Relaxed structures: P6/mmm LaZn5(0001) on F-43m InSb(111)A

3 cells of LaZn5(0001) on 4 of InSb(111)A, with [01-10] along [10-1]; the film is strained by −1.5% and −1.5% in the plane and +1.3% along its normal. The learned potential PET-MAD placed the film on the substrate, for up to three pairs of terminations. DFT then relaxed up to 6 Å on each side of the interface, with the rest of the substrate held and the rest of the film rigid, and the same atoms of each slab alone.

The interface (24 In, 9 La, 24 Sb and 45 Zn atoms), relaxed in r2SCAN+rVV10:
102
Lattice="9.2313 0 0 -4.6157 7.9946 0 0 0 48" pbc="T T F"
Sb 4.703 0.044 7.267
Sb 9.156 0.042 7.27
Sb 6.927 3.902 7.268
In 2.316 0.722 8.558
In 6.93 1.331 8.564
In -0.515 5.628 8.553
In 5.147 5.63 8.56
Sb 2.31 1.347 11.314
Sb 0.013 5.321 11.315
Sb 4.603 5.32 11.315
Sb 6.924 1.331 11.378
In 0 2.665 12.272
In 4.616 2.665 12.272
In -2.308 6.662 12.272
In 2.308 6.662 12.272
Sb 0 2.665 15.099
Sb 4.616 2.665 15.099
Sb -2.308 6.662 15.099
Sb 2.308 6.662 15.099
In 0 0 16.041
In 4.616 0 16.041
In -2.308 3.997 16.041
In 2.308 3.997 16.041
Sb 0 0 18.867
Sb 4.616 0 18.867
Sb -2.308 3.997 18.867
Sb 2.308 3.997 18.867
In 2.308 1.332 19.81
In 6.923 1.332 19.81
In 0 5.33 19.81
In 4.616 5.33 19.81
Sb 2.308 1.332 22.636
Sb 6.923 1.332 22.636
Sb 0 5.33 22.636
Sb 4.616 5.33 22.636
In 2.305 6.687 23.478
In -0.018 2.656 23.622
In 4.628 2.651 23.553
In -2.306 6.671 23.613
Sb 2.23 6.813 26.258
Sb 4.668 2.498 26.366
Sb -0.124 2.646 26.48
Sb -2.391 6.628 26.462
In 2.327 4.034 26.722
In 6.795 3.999 27.596
In -0.102 7.862 27.633
In 4.559 7.964 27.554
Sb 2.814 4.77 29.423
Zn 5.103 0.818 30.122
Zn 0.509 0.851 30.129
Zn 5.269 3.406 30.116
Zn -1.812 4.834 30.127
Zn 0.365 6.216 30.117
Zn 5.258 6.266 30.128
Zn 2.818 7.721 30.099
Zn 2.799 2.037 30.183
Zn 0.403 3.452 30.169
Zn 4.317 2.142 32.31
La 7.41 2.117 32.307
Zn 1.265 2.178 32.337
Zn -0.282 4.812 32.319
Zn 5.88 4.771 32.295
La -1.87 7.467 32.311
Zn 1.203 7.465 32.286
Zn 4.316 7.485 32.306
La 2.805 4.837 32.582
Zn 5.053 0.786 34.424
Zn -1.837 4.765 34.431
Zn 5.138 6.167 34.43
Zn 2.776 7.538 34.432
Zn 0.47 0.805 34.454
Zn 2.786 2.128 34.471
Zn 0.464 3.478 34.464
Zn 5.107 3.467 34.45
Zn 0.455 6.154 34.455
Zn 1.237 2.136 36.571
Zn 4.314 2.133 36.57
La 7.391 2.137 36.567
Zn -0.302 4.798 36.57
La 2.776 4.802 36.567
Zn 5.852 4.801 36.571
La -1.84 7.467 36.567
Zn 1.237 7.466 36.571
Zn 4.314 7.463 36.57
Zn 0.461 0.809 38.698
Zn 5.08 0.806 38.699
Zn 2.775 2.133 38.699
Zn 0.464 3.471 38.699
Zn 5.077 3.474 38.698
Zn -1.841 4.798 38.699
Zn 0.461 6.138 38.698
Zn 5.08 6.136 38.699
Zn 2.775 7.463 38.699
Zn 1.242 2.138 40.813
Zn 4.316 2.14 40.817
La 7.393 2.139 40.83
Zn -0.3 4.805 40.817
La 2.778 4.804 40.83
Zn 5.858 4.803 40.813
La -1.838 7.468 40.83
Zn 1.242 7.468 40.813
Zn 4.316 7.47 40.817

The strained slab of P6/mmm LaZn5(0001) alone (9 La and 45 Zn atoms), relaxed in r2SCAN+rVV10:
54
Lattice="9.2313 0 0 -4.6157 7.9946 0 0 0 24" pbc="T T F"
Zn 0.471 0.855 6.608
Zn 5.086 0.854 6.642
Zn 2.779 2.186 6.641
Zn 0.471 3.519 6.641
Zn 5.087 3.52 6.607
Zn -1.837 4.852 6.641
Zn 0.472 6.184 6.609
Zn 5.087 6.184 6.641
Zn 2.779 7.516 6.641
La 7.395 2.187 8.706
La 2.78 4.852 8.706
La -1.836 7.517 8.707
Zn 1.244 2.192 8.841
Zn 4.315 2.182 8.841
Zn -0.301 4.847 8.841
Zn 5.86 4.856 8.841
Zn 1.244 7.521 8.841
Zn 4.316 7.511 8.841
Zn 0.472 0.854 10.944
Zn 5.088 0.854 10.949
Zn 2.78 2.187 10.949
Zn 0.472 3.519 10.949
Zn 5.088 3.519 10.944
Zn -1.836 4.852 10.949
Zn 0.472 6.184 10.944
Zn 5.088 6.184 10.949
Zn 2.78 7.516 10.949
Zn 1.242 2.186 13.07
Zn 4.319 2.184 13.069
La 7.396 2.187 13.065
Zn -0.297 4.848 13.069
La 2.781 4.852 13.065
Zn 5.857 4.851 13.07
La -1.835 7.517 13.065
Zn 1.241 7.516 13.07
Zn 4.319 7.513 13.069
Zn 0.466 0.859 15.196
Zn 5.085 0.856 15.198
Zn 2.78 2.183 15.198
Zn 0.469 3.521 15.198
Zn 5.082 3.524 15.196
Zn -1.836 4.848 15.198
Zn 0.466 6.189 15.196
Zn 5.085 6.186 15.198
Zn 2.78 7.513 15.198
Zn 1.247 2.188 17.312
Zn 4.321 2.19 17.316
La 7.398 2.189 17.328
Zn -0.295 4.855 17.316
La 2.783 4.854 17.328
Zn 5.863 4.853 17.312
La -1.833 7.519 17.328
Zn 1.247 7.518 17.312
Zn 4.321 7.52 17.316

The interface (24 In, 9 La, 24 Sb and 45 Zn atoms), relaxed in r2SCAN+rVV10:
102
Lattice="9.2313 0 0 -4.6157 7.9946 0 0 0 50.4" pbc="T T F"
In 9.188 0.015 7.684
Sb -2.288 3.994 10.217
Sb 2.289 3.996 10.223
Sb 0.003 7.962 10.219
Sb 4.62 7.984 10.622
In 2.422 1.385 11.28
In 6.815 1.385 11.279
In 4.617 5.19 11.278
In -0.002 5.319 11.266
Sb 2.308 1.332 14.133
Sb 6.923 1.332 14.133
Sb 0 5.33 14.133
Sb 4.616 5.33 14.133
In 0 2.665 15.075
In 4.616 2.665 15.075
In -2.308 6.662 15.075
In 2.308 6.662 15.075
Sb 0 2.665 17.901
Sb 4.616 2.665 17.901
Sb -2.308 6.662 17.901
Sb 2.308 6.662 17.901
In 0 0 18.843
In 4.616 0 18.843
In -2.308 3.997 18.843
In 2.308 3.997 18.843
Sb 0 0 21.67
Sb 4.616 0 21.67
Sb -2.308 3.997 21.67
Sb 2.308 3.997 21.67
In 2.308 1.332 22.612
In 6.923 1.332 22.612
In 0 5.33 22.612
In 4.616 5.33 22.612
Sb 2.248 1.308 25.428
Sb 6.974 1.297 25.433
Sb 4.6 5.383 25.427
Sb -0.017 5.331 25.497
In 4.612 2.659 26.065
In -2.32 6.661 26.448
In -0.007 2.677 26.465
In 2.286 6.651 26.46
Sb 4.573 2.662 28.89
Sb -0.05 2.416 29.334
Sb -2.597 6.802 29.3
Sb 2.478 6.796 29.328
In 4.553 0.001 29.851
In 2.27 3.998 29.854
In 6.865 4.01 29.852
La 9.179 0 31.768
La -0.061 5.333 32.107
Zn 2.995 0.07 32.193
Zn 6.141 0.079 32.187
Zn 1.542 2.603 32.181
Zn 7.59 2.59 32.188
La 4.576 2.659 32.233
Zn 3.105 5.312 32.187
Zn 6.025 5.321 32.195
Zn -0.054 2.666 34.197
Zn -2.347 6.653 34.208
Zn 2.25 6.66 34.198
Zn 2.25 1.322 34.299
Zn 6.875 1.328 34.319
Zn 2.235 4.008 34.312
Zn 6.884 4.003 34.3
Zn 4.568 5.337 34.301
Zn -0.053 7.981 34.3
La 9.176 0 36.312
La -0.048 5.325 36.326
Zn 1.47 2.663 36.38
La 4.562 2.664 36.358
Zn 7.65 2.666 36.387
Zn 3.017 5.342 36.38
Zn 6.118 5.342 36.385
Zn -1.594 7.972 36.384
Zn 1.488 7.984 36.387
Zn 2.255 1.333 38.5
Zn 6.87 1.331 38.501
Zn -0.055 2.664 38.501
Zn 2.254 3.995 38.501
Zn 6.871 3.998 38.5
Zn 4.561 5.329 38.501
Zn -2.361 6.66 38.501
Zn 2.255 6.663 38.5
Zn -0.055 7.994 38.501
Zn 3.021 0.001 40.58
La 9.177 0 40.636
Zn 1.483 2.663 40.581
La 4.561 2.665 40.636
Zn 7.637 2.666 40.58
La -0.054 5.33 40.636
Zn 3.021 5.33 40.58
Zn 6.099 5.327 40.581
Zn 1.483 7.992 40.581
Zn 4.559 0.003 42.789
Zn 2.255 1.333 42.79
Zn 6.869 1.329 42.788
Zn -0.057 2.668 42.789
Zn 2.253 3.994 42.788
Zn 6.871 3.997 42.79
Zn 4.559 5.333 42.789
Zn -2.362 6.659 42.788
Zn 2.255 6.662 42.79

The strained slab of P6/mmm LaZn5(0001) alone (9 La and 45 Zn atoms), relaxed in r2SCAN+rVV10:
54
Lattice="9.2313 0 0 -4.6157 7.9946 0 0 0 24" pbc="T T F"
Zn -0.26 0.744 6.637
Zn 2.813 0.739 6.637
Zn -1.802 3.404 6.637
Zn 4.355 3.409 6.637
Zn -0.26 6.074 6.637
Zn 2.813 6.069 6.637
La 5.892 0.741 6.68
La 1.277 3.406 6.68
La -3.339 6.071 6.68
Zn 1.277 0.741 8.793
Zn -1.031 2.074 8.792
Zn 3.584 2.074 8.803
Zn 5.892 3.406 8.793
Zn -1.031 4.739 8.803
Zn 3.584 4.739 8.792
Zn 1.277 6.071 8.793
Zn -1.031 7.404 8.792
Zn 3.584 7.404 8.803
Zn -0.267 0.732 10.914
La 5.892 0.741 10.893
Zn 2.82 0.75 10.915
Zn -1.796 3.415 10.915
La 1.276 3.406 10.893
Zn 4.348 3.396 10.914
La -3.339 6.071 10.893
Zn -0.267 6.061 10.914
Zn 2.82 6.08 10.915
Zn 1.276 0.741 13.035
Zn -1.03 2.075 13.033
Zn 3.585 2.072 13.034
Zn 5.892 3.406 13.035
Zn -1.03 4.737 13.034
Zn 3.586 4.74 13.033
Zn 1.276 6.071 13.035
Zn -1.03 7.405 13.033
Zn 3.585 7.402 13.034
Zn -0.264 0.743 15.113
Zn 2.814 0.74 15.115
Zn -1.802 3.404 15.115
Zn 4.352 3.408 15.113
Zn -0.264 6.072 15.113
Zn 2.814 6.069 15.115
La 5.892 0.742 15.17
La 1.277 3.407 15.17
La -3.339 6.071 15.17
Zn 1.274 0.745 17.322
Zn -1.03 2.075 17.323
Zn 3.584 2.071 17.321
Zn 5.89 3.41 17.322
Zn -1.032 4.736 17.321
Zn 3.586 4.739 17.323
Zn 1.274 6.074 17.322
Zn -1.03 7.404 17.323
Zn 3.584 7.401 17.321

The interface (24 In, 9 La, 24 Sb and 45 Zn atoms), relaxed in r2SCAN+rVV10:
102
Lattice="9.2313 0 0 -4.6157 7.9946 0 0 0 48" pbc="T T F"
Sb 4.703 0.044 7.307
Sb 9.156 0.042 7.311
Sb 6.927 3.902 7.309
In 2.316 0.722 8.599
In 6.93 1.331 8.605
In -0.515 5.628 8.594
In 5.147 5.63 8.601
Sb 2.31 1.347 11.355
Sb 6.924 1.331 11.419
Sb 0.013 5.321 11.355
Sb 4.603 5.32 11.356
In 0 2.665 12.313
In 4.616 2.665 12.313
In -2.308 6.662 12.313
In 2.308 6.662 12.313
Sb 0 2.665 15.14
Sb 4.616 2.665 15.14
Sb -2.308 6.662 15.14
Sb 2.308 6.662 15.14
In 0 0 16.082
In 4.616 0 16.082
In -2.308 3.997 16.082
In 2.308 3.997 16.082
Sb 0 0 18.908
Sb 4.616 0 18.908
Sb -2.308 3.997 18.908
Sb 2.308 3.997 18.908
In 2.308 1.332 19.85
In 6.923 1.332 19.85
In 0 5.33 19.85
In 4.616 5.33 19.85
Sb 2.308 1.332 22.677
Sb 6.923 1.332 22.677
Sb 0 5.33 22.677
Sb 4.616 5.33 22.677
In -0.024 2.651 23.61
In -2.308 6.665 23.606
In 4.621 2.649 23.666
In 2.289 6.675 23.67
In 2.663 4.214 25.647
Sb 0.236 2.784 26.422
Sb -2.879 6.348 26.418
Sb 5.023 1.95 26.498
Sb 1.804 7.428 26.493
In 9.003 0.214 27.58
In 7.042 3.731 27.568
In -0.839 7.552 27.873
Sb 3.593 4.741 28.321
La 1.084 3.296 29.736
La 5.947 0.779 30.001
La -3.291 6.089 30.032
Zn -0.262 0.638 30.215
Zn 2.875 0.839 30.216
Zn -1.878 3.457 30.209
Zn -0.152 6.069 30.211
Zn 4.249 3.245 30.295
Zn 2.63 6.069 30.295
Zn 1.268 0.698 32.232
Zn -1.053 2.068 32.206
Zn 5.874 3.449 32.257
Zn -1.053 4.742 32.251
Zn 3.549 4.719 32.297
Zn 1.252 6.094 32.334
Zn -0.987 7.429 32.264
Zn 3.6 7.381 32.276
Zn 3.557 2.061 32.352
La 1.259 3.4 34.342
Zn -0.261 0.736 34.35
Zn 2.8 0.726 34.375
La 5.892 0.749 34.368
Zn -1.802 3.411 34.354
Zn 4.341 3.412 34.388
La -3.344 6.063 34.375
Zn -0.279 6.069 34.378
Zn 2.817 6.07 34.385
Zn 1.271 0.74 36.497
Zn -1.035 2.074 36.495
Zn 3.58 2.071 36.496
Zn 5.887 3.405 36.497
Zn -1.036 4.736 36.496
Zn 3.581 4.739 36.495
Zn 1.271 6.07 36.497
Zn -1.035 7.404 36.495
Zn 3.58 7.401 36.496
Zn -0.269 0.742 38.575
Zn 2.809 0.739 38.577
La 5.887 0.741 38.632
Zn -1.807 3.404 38.577
La 1.272 3.406 38.632
Zn 4.347 3.407 38.575
La -3.344 6.071 38.632
Zn -0.269 6.072 38.575
Zn 2.809 6.069 38.577
Zn 1.269 0.744 40.785
Zn -1.035 2.074 40.785
Zn 3.579 2.07 40.783
Zn 5.885 3.409 40.785
Zn -1.037 4.735 40.783
Zn 3.581 4.739 40.785
Zn 1.269 6.074 40.785
Zn -1.035 7.403 40.785
Zn 3.579 7.4 40.783
